Relaxed crystal structures

Na3Nb3O6(BO3)2 (P-62m), relaxed in r2SCAN:
{"group": "P-62m", "cell": {"a": 8.708, "c": 3.858}, "sites": [["Na", "3f", 0.573, 0, 0], ["Nb", "3g", 0.2478, 0, 0.5], ["B", "2d", "1/3", "2/3", 0.5], ["O", "3f", 0.2657, 0, 0], ["O", "3g", 0.8097, 0, 0.5], ["O", "6k", 0.5122, 0.1757, 0.5]]}

InBO2 (R-3m), relaxed in r2SCAN:
{"group": "R-3m", "cell": {"a": 14.041, "c": 7.985}, "sites": [["In", "18f", 0.3742, 0, 0], ["B", "18h", 0.0575, 0.9425, 0.3047], ["O", "18h", 0.0568, 0.9432, 0.6954], ["O", "18h", 0.1124, 0.8876, 0.3053]]}

In3Ta3O6(BO3)2 (P31m), relaxed in r2SCAN:
{"group": "P31m", "cell": {"a": 8.828, "c": 3.984}, "sites": [["In", "3c", 0.6086, 0, 0.06], ["Ta", "3c", 0.248, 0, 0.5386], ["B", "2b", "1/3", "2/3", 0.5032], ["O", "3c", 0.2566, 0, 0.0082], ["O", "3c", 0.822, 0, 0.5047], ["O", "6d", 0.5007, 0.1909, 0.4988]]}

InBO2 (P63/m), relaxed in r2SCAN:
{"group": "P6_3/m", "cell": {"a": 13.475, "c": 3.364}, "sites": [["In", "6h", 0.3654, 0.9911, 0.25], ["B", "6h", 0.6145, 0.2137, 0.25], ["O", "6h", 0.5645, 0.0991, 0.25], ["O", "6h", 0.718, 0.4511, 0.25]]}

Hg3BO3 (R-3c), relaxed in r2SCAN:
{"group": "R-3c", "cell": {"a": 12.298, "c": 12.391}, "sites": [["Hg", "36f", 0.432, 0.1184, 0.238], ["B", "12c", 0, 0, 0.1188], ["O", "36f", 0.1218, 0.0225, 0.1175]]}

K5InB6O12 (C2), relaxed in r2SCAN:
{"group": "C2", "cell": {"a": 8.798, "b": 13.105, "c": 7.228, "beta": 123.05}, "sites": [["K", "2a", 0, 0, 0], ["K", "4c", 0.1495, 0.2698, 0.9184], ["K", "4c", 0.1684, 0.8277, 0.4378], ["In", "2b", 0, 0.0843, 0.5], ["B", "2a", 0, 0.6599, 0], ["B", "2b", 0, 0.4508, 0.5], ["B", "4c", 0.1672, 0.4945, 0.1078], ["B", "4c", 0.1692, 0.6157, 0.621], ["O", "2a", 0, 0.4424, 0], ["O", "2a", 0, 0.76, 0], ["O", "2b", 0, 0.3509, 0.5], ["O", "2b", 0, 0.6659, 0.5], ["O", "4c", 0.1593, 0.601, 0.0834], ["O", "4c", 0.1629, 0.508, 0.6105], ["O", "4c", 0.1751, 0.9462, 0.7732], ["O", "4c", 0.1771, 0.166, 0.2667]]}

Hg3BO3 (R-3), relaxed in r2SCAN:
{"group": "R-3", "cell": {"a": 7.806, "c": 13.829}, "sites": [["Hg", "18f", 0.3524, 0.9703, 0.0534], ["B", "6c", 0, 0, 0.1176], ["O", "18f", 0.0699, 0.869, 0.1174]]}

Hg6(B3O6)(BO3) (R3), relaxed in r2SCAN:
{"group": "R3", "cell": {"a": 8.771, "c": 14.218}, "sites": [["Hg", "9b", 0.2781, 0.9257, 0.0523], ["Hg", "9b", 0.547, 0.0091, 0.9499], ["B", "3a", 0, 0, 0.1168], ["O", "9b", 0.0417, 0.8676, 0.1169], ["B", "9b", 0.1841, 0.1083, 0.8744], ["O", "9b", 0.3587, 0.205, 0.8843], ["O", "9b", 0.0746, 0.1803, 0.8705]]}

Hg6(AsO4)(BO3) (R3), relaxed in r2SCAN:
{"group": "R3", "cell": {"a": 8.132, "c": 14.019}, "sites": [["Hg", "9b", 0.3236, 0.9466, 0.0507], ["Hg", "9b", 0.6201, 0.0116, 0.9559], ["B", "3a", 0, 0, 0.1152], ["O", "9b", 0.0596, 0.8681, 0.1157], ["As", "3a", 0, 0, 0.8521], ["O", "9b", 0.2276, 0.099, 0.8941], ["O", "3a", 0, 0, 0.7332]]}

Hg24(B3O6)3(BO3)5 (R3), relaxed in r2SCAN:
{"group": "R3", "cell": {"a": 17.17, "c": 14.186}, "sites": [["Hg", "9b", 0.8591, 0.0272, 0.0558], ["Hg", "9b", 0.1789, 0.9975, 0.9359], ["Hg", "9b", 0.3244, 0.0275, 0.0244], ["Hg", "9b", 0.4577, 0.8293, 0.061], ["Hg", "9b", 0.6647, 0.1504, 0.0697], ["Hg", "9b", 0.7263, 0.9879, 0.9486], ["Hg", "9b", 0.5094, 0.2305, 0.963], ["Hg", "9b", 0.2625, 0.7699, 0.9627], ["B", "3a", 0, 0, 0.1318], ["B", "3a", 0, 0, 0.889], ["B", "9b", 0.476, 0.0063, 0.1134], ["B", "9b", 0.4067, 0.944, 0.881], ["B", "9b", 0.5553, 0.9597, 0.8705], ["B", "9b", 0.5403, 0.0924, 0.8773], ["O", "9b", 0.9758, 0.0653, 0.1317], ["O", "9b", 0.0457, 0.9526, 0.8883], ["O", "9b", 0.4487, 0.0676, 0.0931], ["O", "9b", 0.416, 0.9154, 0.1133], ["O", "9b", 0.5654, 0.0363, 0.1362], ["O", "9b", 0.3185, 0.8963, 0.8968], ["O", "9b", 0.6049, 0.9194, 0.8732], ["O", "9b", 0.581, 0.1816, 0.8873], ["O", "9b", 0.4621, 0.9067, 0.8703], ["O", "9b", 0.5936, 0.0523, 0.8698], ["O", "9b", 0.4479, 0.0372, 0.8774]]}

Hg6(AsO4)(BO3) (R3), relaxed in r2SCAN:
{"group": "R3", "cell": {"a": 7.585, "c": 16.329}, "sites": [["Hg", "9b", 0.3591, 1.0055, 0.0586], ["Hg", "9b", 0.5879, 0.0167, 0.9397], ["B", "3a", 0, 0, 0.1431], ["O", "9b", 0.1424, 0.9378, 0.1497], ["As", "3a", 0, 0, 0.8946], ["O", "9b", 0.2347, 0.1683, 0.8564], ["O", "3a", 0, 0, -0.0036]]}

Hg3BO3 (R-3), relaxed in PBEsol:
{"group": "R-3", "cell": {"a": 7.773, "c": 13.755}, "sites": [["Hg", "18f", 0.3509, 0.969, 0.0527], ["B", "6c", 0, 0, 0.1179], ["O", "18f", 0.0697, 0.8674, 0.1179]]}

Hg3(BO3)2 (R-3c), relaxed in PBEsol:
{"group": "R-3c", "cell": {"a": 8.905, "c": 13.502}, "sites": [["Hg", "18e", 0.3568, 0, 0.25], ["B", "12c", 0, 0, 0.1089], ["O", "36f", 0.1782, 0.076, 0.1091]]}

Hg9(BO3)2 (R-3), relaxed in PBEsol:
{"group": "R-3", "cell": {"a": 10.27, "c": 11.593}, "sites": [["Hg", "9e", 0.5, 0, 0], ["Hg", "18f", 0.2309, 0.9266, 0.0699], ["B", "6c", 0, 0, 0.1299], ["O", "18f", 0.0113, 0.8712, 0.1296]]}

Hg6(B3O6)(AsO4) (R3), relaxed in PBEsol:
{"group": "R3", "cell": {"a": 8.993, "c": 14.675}, "sites": [["Hg", "9b", 0.3036, 0.9505, 0.0503], ["Hg", "9b", 0.5705, 0.0376, 0.957], ["As", "3a", 0, 0, 0.155], ["O", "3a", 0, 0, 0.2687], ["O", "9b", 0.0644, 0.8613, 0.1133], ["B", "9b", 0.1797, 0.1034, 0.8818], ["O", "9b", 0.3514, 0.1952, 0.8897], ["O", "9b", 0.0757, 0.1772, 0.8786]]}
